Relaxed structures from a DFT study of the (11-23)[1-100] symmetric tilt grain boundary in hcp Re

They can include metastable forms and reference structures, such as a clean host or a free molecule. Learned potentials proposed many of the starting structures, and made any amorphous part.

One form of the boundary (Re48), relaxed in r2SCAN:
{"group": "P2_1/c", "cell": {"a": 4.777, "b": 24.737, "c": 6.537, "beta": 111.43}, "sites": [["Re", "4e", 0.0395, 0.7392, 0.8479], ["Re", "4e", 0.0526, 0.0514, 0.4428], ["Re", "4e", 0.102, 0.0304, 0.8658], ["Re", "4e", 0.1585, 0.6558, 0.1605], ["Re", "4e", 0.2103, 0.672, 0.5944], ["Re", "4e", 0.2113, 0.1332, 0.7545], ["Re", "4e", 0.25, 0.1106, 0.1751], ["Re", "4e", 0.3225, 0.5714, 0.4789], ["Re", "4e", 0.3653, 0.5923, 0.9032], ["Re", "4e", 0.3921, 0.2097, 0.0687], ["Re", "4e", 0.3945, 0.1918, 0.4799], ["Re", "4e", 0.4759, 0.0101, 0.2891]]}

One form of the boundary (Re96), relaxed in r2SCAN:
96
Lattice="4.7775 0 0 0 12.17 0 0 0 24.8258" pbc="T T T"
Re 1.515 6.59 0.288
Re 3.917 0.44 0.513
Re 0.7 3.993 0.834
Re 3.121 10.031 1.005
Re 3.853 7.485 1.296
Re 1.548 1.51 1.41
Re 3.09 4.909 1.923
Re 0.725 11.053 1.986
Re 3.903 2.367 2.432
Re 1.453 8.442 2.423
Re 0.682 5.867 2.702
Re 3.042 11.902 3.076
Re 1.519 3.353 3.441
Re 4.009 9.264 3.444
Re 0.704 0.805 3.848
Re 3.034 6.91 3.816
Re 4.088 4.347 4.472
Re 3.171 1.941 4.941
Re 0.664 6.982 4.988
Re 1.636 9.633 4.975
Re 4.094 11.18 5.37
Re 0.844 2.629 6.024
Re 1.791 12.071 5.976
Re 2.987 5.986 6.222
Re 3.934 8.714 6.175
Re 0.683 5.095 6.829
Re 4.113 0.897 7.211
Re 3.141 3.549 7.223
Re 1.606 8.026 7.257
Re 0.69 10.432 7.727
Re 1.743 0.825 8.382
Re 4.074 6.89 8.351
Re 0.769 3.179 8.754
Re 3.258 9.438 8.757
Re 1.735 5.817 9.122
Re 4.095 11.952 9.496
Re 3.324 2.357 9.775
Re 0.874 8.452 9.766
Re 4.053 4.968 10.213
Re 1.688 10.994 10.275
Re 3.23 7.595 10.788
Re 0.924 1.4 10.902
Re 1.656 3.946 11.193
Re 4.078 10.078 11.364
Re 0.861 6.525 11.685
Re 3.263 0.505 11.911
Re 4.038 3.042 12.306
Re 1.661 9.127 12.306
Re 3.263 5.58 12.7
Re 0.861 11.73 12.926
Re 4.078 8.177 13.247
Re 1.656 2.139 13.418
Re 0.924 4.685 13.709
Re 3.23 10.66 13.823
Re 1.688 7.261 14.336
Re 4.053 1.117 14.399
Re 3.324 3.728 14.836
Re 0.874 9.803 14.845
Re 4.095 6.303 15.115
Re 1.735 0.268 15.489
Re 0.769 2.906 15.857
Re 3.258 8.817 15.854
Re 1.743 5.26 16.229
Re 4.074 11.365 16.261
Re 0.69 7.823 16.885
Re 3.141 2.536 17.388
Re 4.113 5.188 17.4
Re 1.606 10.229 17.354
Re 0.683 0.99 17.783
Re 2.987 0.099 18.389
Re 3.934 9.541 18.437
Re 0.844 3.456 18.588
Re 1.791 6.184 18.635
Re 4.094 7.075 19.241
Re 1.636 8.621 19.636
Re 0.664 11.273 19.624
Re 3.171 4.144 19.67
Re 4.088 1.738 20.14
Re 0.704 5.28 20.763
Re 3.034 11.345 20.795
Re 1.519 2.732 21.17
Re 4.009 8.991 21.167
Re 3.042 6.353 21.535
Re 0.682 0.218 21.909
Re 3.903 3.718 22.179
Re 1.453 9.813 22.188
Re 0.725 7.202 22.626
Re 3.09 1.176 22.688
Re 1.548 4.575 23.201
Re 3.853 10.77 23.315
Re 3.121 8.224 23.606
Re 0.7 2.092 23.777
Re 3.917 5.645 24.098
Re 1.515 11.665 24.324
Re 3.116 3.042 24.719
Re 0.74 9.127 24.719

One form of the boundary (Re50), relaxed in r2SCAN:
{"group": "P2_1/m", "cell": {"a": 4.777, "b": 25.522, "c": 6.537, "beta": 111.43}, "sites": [["Re", "2e", 0.1371, 0.25, 0.609], ["Re", "2e", 0.2356, 0.75, 0.7895], ["Re", "2e", 0.2409, 0.75, 0.2046], ["Re", "4f", 0.0097, 0.652, 0.6669], ["Re", "4f", 0.0307, 0.1323, 0.7424], ["Re", "4f", 0.1069, 0.5501, 0.5589], ["Re", "4f", 0.1512, 0.5695, 0.9803], ["Re", "4f", 0.2089, 0.2006, 0.0666], ["Re", "4f", 0.2673, 0.0302, 0.8654], ["Re", "4f", 0.3141, 0.0082, 0.2924], ["Re", "4f", 0.3973, 0.6642, 0.0875], ["Re", "4f", 0.4265, 0.1043, 0.1865], ["Re", "4f", 0.4344, 0.689, 0.5296], ["Re", "4f", 0.4637, 0.0902, 0.5944]]}

The cleaved cell (Re48), relaxed in r2SCAN:
48
Lattice="4.7775 0 0 -2.3887 6.085 0 0 0 37.7369" pbc="T T F"
Re 3.277 2.491 7.164
Re 2.608 5.073 7.605
Re 0.932 1.495 7.859
Re 0.245 3.977 8.341
Re 3.328 0.528 8.816
Re 2.604 3.067 9.487
Re -1.383 5.616 9.911
Re 0.221 2.079 10.335
Re 0.973 4.706 10.909
Re 2.615 1.179 11.409
Re -1.376 3.778 11.96
Re 0.21 0.227 12.431
Re 1.001 2.796 12.92
Re 0.222 5.377 13.451
Re 3.387 1.87 13.959
Re 2.591 4.426 14.458
Re 1.02 0.924 14.961
Re 0.19 3.49 15.417
Re 1.005 6.056 15.983
Re 2.627 2.487 16.536
Re -1.365 5.139 16.944
Re 0.155 1.64 17.43
Re 1.13 4.137 17.872
Re 2.447 0.575 18.608
Re -1.136 3.618 19.129
Re -0.065 1.095 19.865
Re 1.349 4.683 20.307
Re 2.218 2.096 20.793
Re -0.956 5.53 21.201
Re -0.189 3.014 21.754
Re 3.773 0.447 22.32
Re 2.214 3.966 22.776
Re 1.396 1.383 23.279
Re -0.196 4.912 23.778
Re 3.805 2.335 24.286
Re 2.195 5.838 24.817
Re 1.404 3.269 25.305
Re 2.207 0.735 25.776
Re -0.968 4.222 26.328
Re -0.221 1.663 26.828
Re 1.416 5.122 27.402
Re 2.2 2.574 27.826
Re 1.409 0.024 28.249
Re -0.255 3.57 28.921
Re 3.828 0.935 29.396
Re 2.126 4.538 29.878
Re 1.413 2.03 30.132
Re -0.306 5.533 30.573

The cleaved cell (Re48), relaxed in r2SCAN:
48
Lattice="4.7775 0 0 -2.3887 6.085 0 0 0 37.7369" pbc="T T F"
Re 2.399 4.9 6.91
Re 0.171 4.141 7.782
Re 3.396 0.514 8.27
Re 2.52 3.084 8.601
Re -1.485 5.652 9.14
Re 0.178 2.151 9.599
Re 0.956 4.715 10.184
Re 2.53 1.192 10.693
Re -1.461 3.725 11.092
Re 0.143 0.266 11.72
Re 0.913 2.803 12.153
Re 0.132 5.4 12.682
Re 3.305 1.869 13.19
Re 2.518 4.445 13.694
Re 0.942 0.937 14.206
Re 0.115 3.512 14.675
Re 0.932 6.059 15.206
Re 2.542 2.516 15.795
Re -1.446 5.141 16.164
Re 0.063 1.656 16.673
Re 1.034 4.149 17.111
Re 2.355 0.606 17.854
Re -1.227 3.658 18.377
Re -0.159 1.126 19.11
Re 1.261 4.702 19.551
Re 2.124 2.112 20.042
Re -1.05 5.56 20.439
Re -0.279 3.039 20.996
Re 3.679 0.475 21.553
Re 2.119 3.998 22.014
Re 1.308 1.407 22.539
Re -0.291 4.93 23.025
Re 3.696 2.355 23.539
Re 2.1 5.87 24.046
Re 1.318 3.294 24.541
Re 2.101 0.721 25.066
Re -1.078 4.236 25.56
Re -0.273 1.696 26.028
Re 1.323 5.182 26.584
Re 2.071 2.625 27.083
Re 1.318 0.003 27.652
Re -0.287 3.536 28.085
Re 3.706 0.986 28.505
Re 2.036 4.528 29.179
Re 1.344 1.896 29.65
Re -0.36 5.502 30.129
Re -1.073 2.99 30.385
Re 4.37 0.404 30.827
